Relaxed structures from a DFT study of Ni on Si's site at the Si core of the basal 90° Shockley partial in SiC (P63mc)

They can include metastable forms and reference structures, such as a clean host or a free molecule. Learned potentials proposed many of the starting structures, and made any amorphous part.

The defect in the dipole's cell (C448NiSi447, charge +1, net moment 1 μB), relaxed in r2SCAN:
896
Lattice="19.5527 -20.1928 -1.5565 17.7566 20.1928 1.5522 0 0 12.3107" pbc="T T T"
Si 8.974 -2.386 -0.185
C 8.889 -5.503 -0.064
C 17.573 -17.965 -0.011
Si 19.367 -17.341 -0.007
C 19.451 -15.449 -0.009
Si 15.939 -14.792 -0.008
Si 21.242 -14.824 -0.01
C 15.969 -12.904 -0.01
C 21.282 -12.921 -0.013
Si 14.206 -12.271 -0.011
Si 19.511 -12.287 -0.011
Si 24.852 -12.312 -0.02
C 14.204 -10.4 -0.013
C 19.52 -10.395 -0.012
C 24.865 -10.399 -0.015
Si 12.429 -9.787 -0.015
Si 17.743 -9.765 -0.011
Si 23.084 -9.756 -0.012
Si 28.433 -9.765 -0.017
C 12.412 -7.915 -0.02
C 17.721 -7.872 -0.011
C 23.078 -7.843 -0.01
C 28.442 -7.834 -0.011
Si 8.883 -7.351 -0.036
Si 14.172 -7.281 -0.013
Si 19.49 -7.241 -0.01
Si 24.86 -7.2 -0.01
Si 30.235 -7.213 -0.015
C 14.131 -5.405 -0.009
C 19.439 -5.35 -0.009
C 24.835 -5.282 -0.007
C 30.261 -5.296 -0.017
Si 10.644 -4.886 -0.02
Si 5.407 -4.812 -0.021
Si 15.876 -4.747 -0.007
Si 21.203 -4.707 -0.011
Si 32.081 -4.696 -0.008
Si 26.625 -4.618 0.022
C 10.653 -3.055 -0.009
C 5.488 -2.926 -0.018
C 15.777 -2.856 0
C 21.091 -2.811 -0.015
C 32.161 -2.787 -0.009
Si 13.99 -2.254 0.002
Si 3.787 -2.238 0.012
Si 19.269 -2.199 -0.008
Si 24.66 -2.112 0.005
Si 30.377 -2.129 -0.015
C 13.789 -0.366 0.027
C 19.065 -0.313 -0.007
C 35.997 -0.304 -0.003
C 26.584 -2.663 0.076
C 4.05 -0.346 0.073
Si 5.93 0.243 0.124
Si 11.993 0.229 0.071
Si 27.197 0.552 0.445
Si 9.406 0.204 1.202
C 8.07 -3.027 1.362
Si 25.085 0.54 1.42
C 8.968 2.095 1.413
C 20.226 -17.98 1.536
Si 22.037 -17.362 1.538
C 22.117 -15.466 1.53
C 16.805 -15.431 1.529
Si 23.918 -14.852 1.522
Si 18.584 -14.806 1.529
C 13.326 -12.879 1.529
C 18.622 -12.912 1.528
C 23.952 -12.94 1.521
Si 16.857 -12.279 1.527
Si 22.178 -12.296 1.525
C 11.549 -10.407 1.525
C 16.86 -10.397 1.527
C 22.191 -10.394 1.526
C 27.539 -10.41 1.522
Si 9.772 -9.804 1.522
Si 15.085 -9.774 1.526
Si 20.408 -9.762 1.528
Si 25.76 -9.757 1.524
C 9.765 -7.941 1.51
C 15.064 -7.892 1.525
C 20.392 -7.861 1.529
C 25.762 -7.833 1.528
Si 11.53 -7.323 1.525
Si 16.825 -7.255 1.528
Si 22.168 -7.226 1.528
Si 27.548 -7.192 1.531
C 6.255 -5.455 1.516
C 11.509 -5.463 1.529
C 16.775 -5.37 1.531
C 22.122 -5.329 1.529
C 27.557 -5.267 1.541
Si 8.029 -4.876 1.457
Si 13.242 -4.786 1.529
Si 18.528 -4.726 1.53
Si 23.894 -4.676 1.528
Si 29.384 -4.663 1.535
C 2.884 -2.871 1.542
C 13.169 -2.896 1.541
C 18.418 -2.832 1.532
C 23.785 -2.779 1.525
C 29.455 -2.763 1.54
Si 6.371 -2.358 1.527
Si 11.397 -2.31 1.526
Si 16.613 -2.216 1.54
Si 21.945 -2.175 1.526
Si 33.115 -2.178 1.535
C 21.71 -0.292 1.517
C 33.348 -0.282 1.511
Si 19.904 0.329 1.532
Si 35.156 0.337 1.53
C 14.386 2.178 1.549
C 19.731 2.22 1.538
Si 5.18 2.796 1.545
Si 10.754 2.756 1.515
Si 16.158 2.821 1.544
Si 21.472 2.866 1.534
C 5.247 4.697 1.536
C 10.689 4.659 1.53
C 16.071 4.712 1.541
C 21.4 4.749 1.541
C 31.92 4.781 1.547
Si 7.055 5.306 1.508
Si 12.47 5.314 1.539
Si 17.84 5.355 1.541
Si 23.147 5.408 1.545
Si 28.424 5.466 1.549
C 7.077 7.229 1.526
C 12.444 7.226 1.54
C 17.8 7.25 1.542
C 23.12 7.284 1.544
C 28.426 7.326 1.542
Si 10.655 7.852 1.537
Si 16.014 7.869 1.542
Si 21.342 7.889 1.542
Si 26.651 7.919 1.544
C 10.658 9.771 1.541
C 16.007 9.765 1.543
C 21.329 9.766 1.541
C 26.643 9.778 1.536
Si 14.229 10.401 1.543
Si 19.558 10.397 1.543
Si 24.867 10.385 1.538
C 14.25 12.309 1.547
C 19.571 12.287 1.545
C 24.866 12.251 1.534
Si 16.039 12.929 1.547
Si 21.346 12.899 1.542
C 21.387 14.781 1.543
Si 27.667 -2.094 1.609
C 11.157 -0.421 1.592
C 1.337 -0.317 1.554
C 16.4 -0.331 1.557
Si 3.148 0.302 1.57
Si 14.575 0.285 1.582
Si 29.935 0.397 1.554
C 3.349 2.194 1.552
C 30.086 2.289 1.565
C 24.91 2.392 1.551
Si 31.859 2.899 1.552
Si 26.655 3.008 1.603
C 26.663 4.857 1.572
C 16.092 14.825 1.55
Si 17.89 15.449 1.55
C 17.998 17.347 1.557
Si 16.25 17.993 1.555
C 6.742 -0.522 1.759
C 28.183 -0.245 1.771
C 8.276 -0.526 2.472
Si 8.807 -2.357 2.905
Si 8.882 -7.338 3.045
C 8.878 -5.479 3.02
Si 10.618 -4.83 3.049
Si 24.679 -2.122 3.038
C 24.389 -0.24 2.993
C 30.818 -0.248 3.04
Si 22.55 0.361 3.042
Si 7.941 2.718 2.972
C 7.953 4.641 3.026
C 17.571 -17.964 3.07
Si 19.365 -17.34 3.073
C 19.45 -15.448 3.069
Si 15.951 -14.777 3.069
Si 21.24 -14.822 3.067
C 15.977 -12.895 3.068
C 21.281 -12.92 3.065
Si 14.21 -12.272 3.068
Si 19.511 -12.287 3.067
Si 24.854 -12.314 3.058
C 14.207 -10.402 3.066
C 19.52 -10.395 3.067
C 24.866 -10.4 3.063
Si 12.432 -9.792 3.064
Si 17.742 -9.765 3.067
Si 23.084 -9.758 3.065
Si 28.432 -9.763 3.063
C 12.419 -7.925 3.059
C 17.721 -7.873 3.067
C 23.076 -7.846 3.067
C 28.441 -7.832 3.071
Si 14.174 -7.282 3.063
Si 19.49 -7.241 3.068
Si 24.857 -7.203 3.066
Si 30.234 -7.21 3.076
C 14.135 -5.405 3.064
C 19.437 -5.351 3.069
C 24.831 -5.29 3.066
C 30.261 -5.29 3.086
Si 5.408 -4.817 3.065
Si 15.876 -4.745 3.07
Si 21.201 -4.708 3.068
Si 32.086 -4.7 3.077
Si 26.619 -4.627 3.069
C 5.493 -2.94 3.074
C 10.575 -2.936 3.056
C 15.774 -2.852 3.077
C 21.088 -2.814 3.067
C 32.178 -2.802 3.085
C 26.568 -2.694 3.066
Si 3.782 -2.248 3.082
Si 13.982 -2.247 3.085
Si 19.269 -2.199 3.072
Si 30.411 -2.115 3.079
C 13.704 -0.365 3.139
C 3.967 -0.35 3.113
C 19.063 -0.314 3.071
C 35.991 -0.302 3.082
Si 5.763 0.24 3.148
Si 0.499 0.322 3.097
Si 17.256 0.312 3.084
Si 32.563 0.364 3.068
C 6.065 2.131 3.068
C 11.665 2.12 3.086
C 17.077 2.204 3.081
C 22.354 2.247 3.078
C 32.711 2.256 3.082
C 27.529 2.384 3.139
Si 13.456 2.782 3.089
Si 18.83 2.843 3.076
Si 24.064 2.938 3.093
Si 34.486 2.874 3.081
Si 29.279 3.009 3.094
C 13.379 4.68 3.08
C 18.745 4.729 3.079
C 24.03 4.806 3.097
C 29.3 4.856 3.082
Si 9.759 5.277 3.065
Si 15.159 5.334 3.081
Si 20.502 5.374 3.079
Si 31.071 5.443 3.084
Si 25.778 5.459 3.1
C 9.758 7.207 3.075
C 15.123 7.238 3.081
C 20.465 7.262 3.081
C 25.769 7.319 3.088
Si 7.978 7.86 3.069
Si 13.334 7.859 3.081
Si 18.684 7.878 3.08
Si 23.992 7.908 3.083
Si 29.311 7.925 3.081
C 13.332 9.766 3.083
C 18.672 9.765 3.081
C 23.982 9.772 3.079
Si 11.554 10.415 3.082
Si 16.898 10.399 3.082
Si 22.21 10.392 3.08
C 11.568 12.34 3.086
C 16.917 12.298 3.085
C 22.216 12.272 3.08
Si 13.366 12.948 3.086
Si 18.699 12.918 3.084
Si 23.99 12.87 3.073
C 18.751 14.808 3.088
C 13.41 14.85 3.088
Si 20.537 15.428 3.085
Si 15.221 15.465 3.09
C 15.324 17.365 3.093
Si 18.907 17.979 3.097
Si 11.823 0.22 3.187
Si 27.875 0.576 3.436
Si 8.338 0.213 4.294
C 8.056 -3.006 4.496
Si 29.973 0.549 4.497
C 8.795 2.081 4.503
C 20.223 -17.978 4.612
Si 22.033 -17.36 4.614
C 22.115 -15.465 4.605
C 16.802 -15.433 4.608
Si 23.917 -14.85 4.598
Si 18.583 -14.808 4.609
C 13.323 -12.885 4.607
C 18.622 -12.912 4.607
C 23.952 -12.939 4.597
Si 16.857 -12.278 4.607
Si 22.177 -12.296 4.603
C 11.55 -10.409 4.603
C 16.86 -10.396 4.607
C 22.19 -10.395 4.604
C 27.538 -10.411 4.599
Si 9.773 -9.806 4.598
Si 15.085 -9.772 4.605
Si 20.409 -9.761 4.606
Si 25.76 -9.757 4.602
C 9.766 -7.944 4.583
C 15.063 -7.89 4.604
C 20.393 -7.86 4.606
C 25.76 -7.832 4.606
Si 11.529 -7.321 4.589
Si 16.825 -7.255 4.606
Si 22.169 -7.225 4.606
Si 27.543 -7.184 4.61
C 6.256 -5.462 4.597
C 11.508 -5.457 4.582
C 16.774 -5.37 4.608
C 22.126 -5.325 4.606
C 27.533 -5.247 4.62
Si 8.02 -4.867 4.556
Si 13.249 -4.797 4.603
Si 18.528 -4.726 4.609
Si 23.902 -4.673 4.604
Si 29.336 -4.609 4.609
C 2.886 -2.865 4.623
C 13.184 -2.917 4.612
C 18.417 -2.832 4.611
C 23.812 -2.767 4.596
C 29.33 -2.626 4.608
Si 11.416 -2.364 4.626
Si 6.375 -2.299 4.609
Si 16.615 -2.217 4.616
Si 21.954 -2.176 4.601
Si 33.124 -2.176 4.616
C 1.349 -0.317 4.647
C 16.414 -0.331 4.623
C 21.713 -0.293 4.585
C 33.353 -0.282 4.622
Si 14.6 0.287 4.64
Si 19.901 0.329 4.605
Si 35.154 0.339 4.626
Si 25.101 0.395 4.57
C 3.362 2.188 4.637
C 14.402 2.18 4.622
C 19.726 2.22 4.617
C 24.958 2.289 4.619
C 30.145 2.398 4.62
Si 10.684 2.684 4.599
Si 5.199 2.781 4.629
Si 16.165 2.824 4.62
Si 21.464 2.867 4.615
Si 31.896 2.944 4.62
Si 26.662 2.996 4.648
C 10.655 4.619 4.61
C 5.253 4.687 4.616
C 16.075 4.713 4.619
C 21.396 4.75 4.62
C 26.661 4.846 4.638
C 31.941 4.813 4.62
Si 7.063 5.293 4.588
Si 12.453 5.294 4.616
Si 17.843 5.356 4.619
Si 23.141 5.418 4.625
Si 28.425 5.459 4.627
C 7.079 7.221 4.604
C 12.436 7.215 4.617
C 17.801 7.251 4.619
C 23.116 7.291 4.623
C 28.426 7.322 4.622
Si 10.652 7.852 4.614
Si 16.015 7.87 4.619
Si 21.34 7.891 4.621
Si 26.651 7.92 4.624
C 10.657 9.772 4.619
C 16.008 9.765 4.621
C 21.327 9.767 4.619
C 26.643 9.777 4.615
Si 14.23 10.403 4.621
Si 19.557 10.397 4.621
Si 24.868 10.388 4.616
C 14.25 12.311 4.624
C 19.57 12.287 4.623
C 24.867 12.256 4.611
Si 16.04 12.929 4.624
Si 21.345 12.899 4.62
C 16.093 14.825 4.628
C 21.386 14.78 4.622
Si 17.89 15.451 4.628
C 17.999 17.35 4.635
Si 16.249 17.994 4.634
Si 27.376 -2.075 4.654
C 6.592 -0.403 4.689
C 26.856 -0.242 4.724
Si 3.174 0.298 4.67
C 11.027 -0.534 4.836
C 9.483 -0.554 5.512
Si 8.974 -2.386 5.97
C 17.566 -17.965 6.149
C 19.449 -15.45 6.148
Si 15.939 -14.791 6.145
Si 21.241 -14.824 6.146
C 15.969 -12.904 6.145
C 21.281 -12.922 6.143
Si 14.206 -12.273 6.145
Si 19.511 -12.288 6.145
Si 24.852 -12.312 6.136
C 14.204 -10.401 6.143
C 19.52 -10.396 6.145
C 24.865 -10.399 6.141
Si 12.429 -9.788 6.141
Si 17.742 -9.765 6.145
Si 23.083 -9.758 6.143
Si 28.433 -9.764 6.139
C 12.412 -7.915 6.136
C 17.721 -7.872 6.145
C 23.075 -7.846 6.145
C 28.441 -7.832 6.145
Si 8.883 -7.352 6.12
Si 14.172 -7.281 6.143
Si 19.49 -7.241 6.146
Si 24.856 -7.203 6.145
Si 30.233 -7.208 6.139
C 8.889 -5.503 6.092
C 14.131 -5.405 6.146
C 19.439 -5.35 6.147
C 24.828 -5.29 6.149
C 30.256 -5.285 6.137
Si 10.644 -4.886 6.136
Si 5.407 -4.812 6.135
Si 15.876 -4.748 6.148
Si 21.203 -4.708 6.146
Si 32.077 -4.69 6.145
C 10.653 -3.055 6.146
C 5.488 -2.925 6.138
C 21.093 -2.811 6.144
C 32.152 -2.782 6.142
Si 19.27 -2.199 6.15
Si 30.367 -2.103 6.133
C 24.279 -0.261 6.11
C 30.634 -0.209 6.104
Si 22.505 0.358 6.137
Si 32.488 0.378 6.137
C 11.691 2.121 6.142
Si 7.952 2.722 6.091
Si 24.072 2.932 6.144
C 7.957 4.644 6.126
Si 9.759 5.281 6.144
Si 7.977 7.861 6.146
Si 19.364 -17.342 6.151
Si 26.614 -4.63 6.177
C 15.777 -2.856 6.155
C 26.554 -2.695 6.225
Si 13.991 -2.254 6.158
Si 3.787 -2.238 6.168
Si 24.65 -2.13 6.161
C 13.789 -0.366 6.182
C 4.05 -0.346 6.229
C 19.068 -0.313 6.154
C 35.992 -0.302 6.164
Si 11.993 0.229 6.226
Si 0.489 0.323 6.175
Si 17.248 0.311 6.166
C 6.096 2.14 6.185
C 17.074 2.203 6.162
C 22.355 2.246 6.151
C 32.697 2.259 6.158
C 27.518 2.373 6.184
Si 13.468 2.794 6.153
Si 18.829 2.841 6.159
Si 34.48 2.871 6.161
Si 29.275 2.969 6.161
C 13.384 4.687 6.155
C 18.744 4.728 6.159
C 24.033 4.798 6.157
C 29.294 4.831 6.164
Si 15.162 5.338 6.156
Si 20.502 5.373 6.159
Si 25.783 5.447 6.174
Si 31.066 5.434 6.159
C 9.759 7.209 6.152
C 15.125 7.24 6.157
C 20.465 7.261 6.159
C 25.771 7.311 6.165
Si 13.335 7.858 6.155
Si 18.684 7.878 6.159
Si 23.994 7.906 6.162
Si 29.311 7.924 6.16
C 13.334 9.765 6.158
C 18.672 9.765 6.16
C 23.984 9.77 6.156
Si 11.555 10.412 6.159
Si 16.898 10.399 6.161
Si 22.211 10.391 6.158
C 11.573 12.332 6.164
C 16.917 12.298 6.163
C 22.217 12.27 6.158
Si 13.368 12.946 6.165
Si 18.699 12.919 6.162
Si 23.991 12.867 6.153
C 13.414 14.848 6.17
C 18.751 14.81 6.166
Si 20.537 15.43 6.164
Si 15.223 15.465 6.168
C 15.329 17.364 6.174
Si 18.908 17.98 6.178
Si 5.93 0.243 6.279
Si 27.214 0.566 6.367
Si 9.406 0.204 7.357
C 8.071 -3.027 7.518
Si 8.029 -4.876 7.612
Si 25.086 0.53 7.585
C 8.968 2.095 7.568
C 20.224 -17.981 7.692
Si 22.036 -17.363 7.694
C 22.116 -15.467 7.686
C 16.798 -15.434 7.686
Si 23.918 -14.852 7.678
Si 18.58 -14.809 7.685
C 13.324 -12.886 7.684
C 18.62 -12.913 7.684
C 23.952 -12.94 7.677
Si 16.855 -12.281 7.683
Si 22.177 -12.296 7.681
C 11.549 -10.411 7.681
C 16.859 -10.399 7.683
C 22.191 -10.395 7.682
C 27.539 -10.41 7.677
Si 9.773 -9.806 7.678
Si 15.084 -9.775 7.682
Si 20.408 -9.762 7.683
Si 25.76 -9.757 7.68
C 9.765 -7.942 7.666
C 15.064 -7.893 7.681
C 20.392 -7.862 7.684
C 25.761 -7.833 7.683
Si 11.53 -7.323 7.681
Si 16.825 -7.256 7.684
Si 22.168 -7.227 7.684
Si 27.547 -7.192 7.688
C 6.256 -5.456 7.671
C 11.509 -5.463 7.684
C 16.774 -5.371 7.686
C 22.122 -5.33 7.686
C 27.553 -5.266 7.698
Si 13.242 -4.786 7.684
Si 18.528 -4.726 7.686
Si 23.895 -4.679 7.688
Si 29.376 -4.657 7.688
C 2.884 -2.871 7.698
C 13.169 -2.896 7.696
C 18.417 -2.833 7.689
C 23.788 -2.78 7.691
C 29.436 -2.747 7.69
Si 6.371 -2.358 7.682
Si 11.397 -2.31 7.681
Si 16.613 -2.217 7.696
Si 21.946 -2.178 7.689
Si 33.102 -2.176 7.688
Si 27.631 -2.099 7.724
C 11.157 -0.421 7.747
C 1.337 -0.317 7.711
C 16.399 -0.331 7.713
C 21.717 -0.293 7.69
C 33.314 -0.279 7.684
C 28.11 -0.242 7.689
Si 3.148 0.302 7.726
Si 14.574 0.285 7.738
Si 19.905 0.329 7.696
Si 35.141 0.339 7.696
Si 29.875 0.439 7.683
C 3.349 2.194 7.709
C 14.386 2.178 7.705
C 19.735 2.22 7.696
C 30.085 2.304 7.698
C 24.934 2.367 7.697
Si 5.18 2.796 7.701
Si 10.754 2.756 7.67
Si 16.157 2.821 7.7
Si 21.476 2.867 7.695
Si 31.857 2.904 7.695
Si 26.679 2.984 7.736
C 5.246 4.697 7.692
C 10.688 4.659 7.686
C 16.07 4.712 7.697
C 21.401 4.749 7.698
C 26.67 4.84 7.72
C 31.92 4.783 7.698
Si 7.055 5.306 7.664
Si 12.47 5.314 7.694
Si 17.84 5.355 7.697
Si 23.149 5.404 7.703
Si 28.429 5.458 7.704
C 7.076 7.229 7.682
C 12.444 7.226 7.695
C 17.799 7.25 7.697
C 23.121 7.281 7.7
C 28.427 7.32 7.698
Si 10.655 7.852 7.693
Si 16.013 7.869 7.698
Si 21.343 7.888 7.698
Si 26.652 7.917 7.702
C 10.657 9.771 7.697
C 16.007 9.765 7.699
C 21.33 9.765 7.697
C 26.645 9.776 7.692
Si 14.229 10.401 7.699
Si 19.558 10.396 7.698
Si 24.868 10.384 7.694
C 14.25 12.309 7.703
C 19.571 12.287 7.7
C 24.866 12.251 7.69
Si 16.039 12.929 7.703
Si 21.347 12.899 7.698
C 16.092 14.825 7.707
C 21.388 14.781 7.699
Si 17.889 15.45 7.707
C 17.997 17.348 7.714
Si 16.249 17.994 7.713
C 6.743 -0.522 7.915
C 8.276 -0.526 8.627
Si 8.808 -2.357 9.061
Si 7.941 2.718 9.127
C 17.562 -17.965 9.225
Si 19.361 -17.341 9.227
C 19.447 -15.449 9.224
Si 15.942 -14.787 9.225
Si 21.239 -14.823 9.223
C 15.971 -12.902 9.224
C 21.28 -12.921 9.22
Si 14.207 -12.276 9.224
Si 19.51 -12.288 9.222
Si 24.854 -12.314 9.213
C 14.206 -10.405 9.222
C 19.52 -10.396 9.222
C 24.867 -10.4 9.219
Si 12.432 -9.793 9.219
Si 17.742 -9.766 9.222
Si 23.085 -9.757 9.221
Si 28.432 -9.764 9.219
C 12.419 -7.926 9.214
C 17.721 -7.874 9.223
C 23.078 -7.844 9.222
C 28.441 -7.832 9.227
Si 8.883 -7.339 9.2
Si 14.174 -7.282 9.218
Si 19.49 -7.242 9.223
Si 24.86 -7.201 9.222
Si 30.234 -7.211 9.229
C 8.878 -5.479 9.175
C 14.134 -5.406 9.219
C 19.437 -5.352 9.225
C 24.837 -5.285 9.223
C 30.259 -5.291 9.237
Si 5.408 -4.818 9.22
Si 10.618 -4.83 9.204
Si 15.875 -4.746 9.225
Si 21.201 -4.71 9.224
Si 32.081 -4.698 9.23
Si 26.627 -4.62 9.23
C 5.493 -2.94 9.229
C 10.575 -2.936 9.211
C 15.773 -2.853 9.232
C 21.087 -2.816 9.225
C 32.163 -2.793 9.236
C 26.59 -2.67 9.235
Si 3.782 -2.248 9.237
Si 13.981 -2.247 9.24
Si 19.268 -2.2 9.228
Si 24.697 -2.125 9.204
Si 30.386 -2.13 9.235
C 19.059 -0.316 9.228
C 35.987 -0.302 9.237
C 24.458 -0.239 9.171
C 30.691 -0.239 9.213
Si 17.254 0.311 9.24
Si 22.572 0.363 9.212
Si 32.513 0.373 9.231
C 6.066 2.131 9.224
C 11.664 2.12 9.241
C 17.077 2.204 9.236
C 22.372 2.246 9.233
C 32.685 2.256 9.24
Si 13.455 2.782 9.244
Si 18.83 2.844 9.233
Si 34.474 2.872 9.238
Si 29.269 2.976 9.236
C 7.953 4.641 9.181
C 13.379 4.681 9.235
C 18.745 4.73 9.234
C 24.039 4.795 9.249
C 29.299 4.837 9.239
Si 9.759 5.277 9.22
Si 15.158 5.335 9.237
Si 20.502 5.374 9.236
Si 31.067 5.433 9.237
C 9.758 7.207 9.23
C 15.123 7.238 9.236
C 20.465 7.262 9.236
C 25.773 7.305 9.243
Si 7.978 7.861 9.224
Si 13.333 7.859 9.236
Si 18.684 7.878 9.236
Si 23.996 7.903 9.238
Si 29.311 7.92 9.238
C 13.332 9.767 9.238
C 18.673 9.765 9.237
C 23.985 9.768 9.233
Si 11.553 10.416 9.236
Si 16.899 10.399 9.238
Si 22.212 10.39 9.235
C 11.567 12.342 9.239
C 16.918 12.298 9.241
C 22.217 12.27 9.235
Si 18.699 12.918 9.24
Si 23.99 12.869 9.229
Si 13.365 12.95 9.24
C 18.751 14.808 9.243
C 13.407 14.854 9.242
Si 20.537 15.428 9.241
Si 15.218 15.468 9.244
C 15.315 17.369 9.248
C 3.969 -0.35 9.268
C 13.703 -0.366 9.294
Si 5.764 0.24 9.303
Si 11.822 0.22 9.342
Si 0.497 0.321 9.253
C 27.544 2.365 9.271
Si 24.087 2.927 9.256
Si 25.79 5.438 9.258
Si 18.907 17.979 9.253
Ni 27.832 0.45 9.481
Si 8.339 0.213 10.449
C 9.766 -7.944 10.738
Si 11.528 -7.321 10.744
C 11.508 -5.457 10.737
Si 8.02 -4.867 10.711
C 8.056 -3.006 10.651
C 21.715 -0.294 10.736
Si 25.208 0.414 10.75
Si 29.926 0.536 10.708
C 8.796 2.081 10.658
Si 7.063 5.293 10.743
C 20.224 -17.979 10.764
Si 22.034 -17.36 10.767
C 22.116 -15.465 10.76
C 16.799 -15.436 10.764
Si 23.917 -14.85 10.753
Si 18.581 -14.809 10.764
C 13.322 -12.89 10.764
C 18.62 -12.914 10.762
C 23.952 -12.939 10.752
Si 16.855 -12.281 10.762
Si 22.177 -12.296 10.758
C 11.55 -10.41 10.757
C 16.859 -10.398 10.761
C 22.191 -10.394 10.759
C 27.538 -10.411 10.754
Si 9.773 -9.806 10.752
Si 15.084 -9.773 10.76
Si 20.409 -9.761 10.761
Si 25.76 -9.757 10.758
C 15.063 -7.89 10.759
C 20.394 -7.86 10.762
C 25.761 -7.831 10.762
Si 16.824 -7.255 10.761
Si 22.171 -7.224 10.761
Si 27.544 -7.185 10.766
C 6.256 -5.462 10.752
C 16.773 -5.37 10.764
C 22.129 -5.325 10.762
C 27.537 -5.247 10.777
Si 13.249 -4.797 10.758
Si 18.527 -4.727 10.764
Si 23.906 -4.67 10.761
Si 29.344 -4.624 10.768
C 2.886 -2.865 10.778
C 13.183 -2.917 10.768
C 18.415 -2.834 10.766
C 23.82 -2.765 10.753
C 29.352 -2.661 10.771
Si 11.416 -2.364 10.781
Si 6.375 -2.299 10.765
Si 16.614 -2.217 10.771
Si 21.957 -2.176 10.756
Si 33.117 -2.178 10.769
Si 27.451 -2.058 10.82
C 6.592 -0.403 10.844
C 1.352 -0.317 10.799
C 16.412 -0.331 10.778
C 33.332 -0.282 10.766
Si 3.176 0.297 10.824
Si 14.599 0.287 10.795
Si 19.903 0.328 10.757
Si 35.146 0.338 10.775
C 3.363 2.188 10.792
C 14.402 2.18 10.778
C 19.73 2.22 10.769
C 24.974 2.29 10.786
C 30.096 2.36 10.79
Si 10.684 2.683 10.754
Si 5.2 2.781 10.784
Si 16.165 2.824 10.775
Si 21.471 2.866 10.77
Si 26.692 2.94 10.822
Si 31.873 2.926 10.783
C 10.655 4.619 10.765
C 5.254 4.686 10.771
C 16.075 4.714 10.774
C 21.399 4.75 10.773
C 26.674 4.815 10.794
C 31.925 4.795 10.779
Si 12.453 5.294 10.771
Si 17.842 5.357 10.773
Si 23.144 5.415 10.777
Si 28.429 5.444 10.785
C 7.079 7.221 10.759
C 12.436 7.215 10.773
C 17.801 7.251 10.775
C 23.117 7.288 10.775
C 28.428 7.312 10.778
Si 10.652 7.852 10.769
Si 16.014 7.87 10.774
Si 21.341 7.89 10.775
Si 26.654 7.914 10.778
C 10.657 9.772 10.773
C 16.007 9.765 10.776
C 21.328 9.766 10.774
C 26.645 9.773 10.769
Si 14.23 10.403 10.776
Si 19.557 10.397 10.776
Si 24.869 10.385 10.771
C 14.25 12.312 10.778
C 19.571 12.287 10.778
C 24.867 12.255 10.767
Si 16.039 12.93 10.779
Si 21.346 12.898 10.775
C 16.091 14.827 10.782
C 21.387 14.779 10.777
Si 17.889 15.451 10.783
C 17.996 17.35 10.79
Si 16.246 17.994 10.788
C 11.027 -0.534 10.991
C 27.055 -0.181 11.044
C 9.483 -0.554 11.668
C 24.29 -0.251 12.243
Si 7.952 2.722 12.246
C 30.62 -0.229 12.257
Si 0.492 0.323 12.325
Si 17.247 0.311 12.319
Si 22.523 0.354 12.275
Si 32.496 0.374 12.292
C 6.097 2.14 12.34
C 11.691 2.121 12.297
C 17.074 2.203 12.316
C 22.358 2.246 12.302
C 32.687 2.254 12.316
Si 13.468 2.794 12.308
Si 18.83 2.841 12.311
Si 24.073 2.938 12.306
Si 34.477 2.869 12.318
C 7.957 4.644 12.281
C 13.384 4.687 12.31
C 18.745 4.728 12.312
C 24.033 4.803 12.309
C 29.292 4.821 12.328
Si 9.759 5.281 12.3
Si 15.162 5.338 12.311
Si 20.503 5.374 12.312
Si 25.787 5.439 12.328
Si 31.061 5.428 12.321
C 9.759 7.21 12.307
C 15.125 7.239 12.313
C 20.465 7.262 12.313
C 25.773 7.306 12.317
Si 7.978 7.86 12.301
Si 13.335 7.858 12.311
Si 18.684 7.878 12.314
Si 23.996 7.903 12.314
Si 29.311 7.922 12.314
C 13.334 9.764 12.313
C 18.672 9.765 12.315
C 23.985 9.769 12.31
Si 11.555 10.411 12.313
Si 16.898 10.399 12.315
Si 22.211 10.39 12.313
C 11.573 12.331 12.317
C 16.917 12.298 12.318
C 22.217 12.27 12.313
Si 13.368 12.947 12.319
Si 18.699 12.919 12.317
Si 23.991 12.866 12.307
C 13.413 14.85 12.322
C 18.751 14.81 12.32
Si 20.538 15.43 12.319
Si 15.222 15.465 12.323
C 15.324 17.366 12.327
Si 18.909 17.98 12.332
C 27.511 2.364 12.403
Si 29.255 2.957 12.353
